Relaxed structures: In0.4375Ga0.5625As0.5625P0.4375/In0.5Al0.5P on GaAs(001)

Each layer is strained to the substrate's lattice, and an alloy is one quasirandom cell.

A superlattice of the two layers (Al12As14Ga15In21P34), relaxed in r2SCAN:
96
Lattice="7.9917 0 0 0 7.9917 0 0 0 34.5669" pbc="T T T"
Ga 4.04 4.037 0.704
In 7.948 4.016 0.697
Ga 4.02 7.945 0.751
Ga 7.954 7.95 0.755
P 2.004 7.879 2.041
As 2.099 4.103 2.132
P 5.971 7.976 2.149
As 5.891 3.994 2.266
In 2.06 1.934 3.544
Ga 5.934 1.914 3.567
Ga 2.006 6.057 3.557
Ga 5.988 6.063 3.584
P 0.01 6.028 4.831
As 7.896 1.977 4.962
As 3.991 6.032 5.048
As 4.094 1.967 5.177
In 7.955 4.089 6.448
Ga 4.037 4.04 6.519
In 0.01 7.911 6.511
Ga 3.987 7.951 6.568
P 2.09 7.967 7.933
As 2.073 4.005 7.956
As 5.905 7.875 8.046
As 5.923 4.125 8.084
In 2.017 1.927 9.518
In 5.987 1.976 9.558
In 2.046 6.048 9.563
Ga 5.946 6.035 9.616
P 7.897 6.105 10.946
P 0.016 1.86 11.053
P 4.092 6.026 11.089
As 3.99 1.976 11.21
In 7.969 4.012 12.371
Ga 4.03 4.088 12.451
Ga 7.957 7.944 12.458
Ga 4.024 7.906 12.556
P 1.971 7.865 13.8
As 2.081 4.113 13.863
P 6.016 7.966 13.903
As 5.921 4.005 13.956
In 2.034 1.939 15.274
Ga 5.966 1.938 15.276
Ga 1.967 6.046 15.315
Ga 6.025 6.04 15.321
As 7.891 2.076 16.74
P 0 5.934 16.653
As 3.997 6.038 16.731
As 4.105 1.962 16.848
Al 7.959 4.076 18.131
Al 4.026 4.038 18.158
In 7.956 7.933 18.211
Al 4.029 7.957 18.244
P 1.991 4.012 19.405
P 5.997 4.126 19.521
P 2.099 0 19.576
P 5.886 7.885 19.691
In 2.028 2.054 21.032
In 5.967 2.053 21.031
In 2.035 5.95 21.05
Al 5.963 5.956 21.047
P 7.884 5.987 22.41
P 0.001 2.003 22.522
P 4.112 5.875 22.524
P 3.998 2.113 22.624
Al 4.027 4.026 23.999
In 7.953 4.03 24.009
In 4.029 7.961 23.995
In 7.952 7.956 24.002
P 2.105 4.11 25.371
P 5.877 3.997 25.486
P 1.997 7.887 25.495
P 5.988 0.002 25.608
Al 2.029 5.955 26.843
In 2.033 2.042 26.854
Al 5.959 2.037 26.86
Al 5.96 5.957 26.851
P 7.99 5.864 28.11
P 7.882 2.12 28.221
P 3.995 5.976 28.224
P 4.108 2.012 28.337
Al 4.023 4.027 29.629
Al 7.958 4.027 29.614
Al 4.023 7.958 29.571
In 7.954 7.957 29.561
P 2.101 0.001 30.907
P 1.991 3.994 30.889
P 5.994 4.104 31.003
P 5.877 7.881 31.019
In 5.957 1.984 32.446
In 2.026 6.002 32.446
Al 5.967 6.007 32.442
In 2.036 1.988 32.451
P 7.881 6.102 33.825
P 7.989 1.872 33.934
P 4.108 5.993 33.916
P 4 1.995 34.048
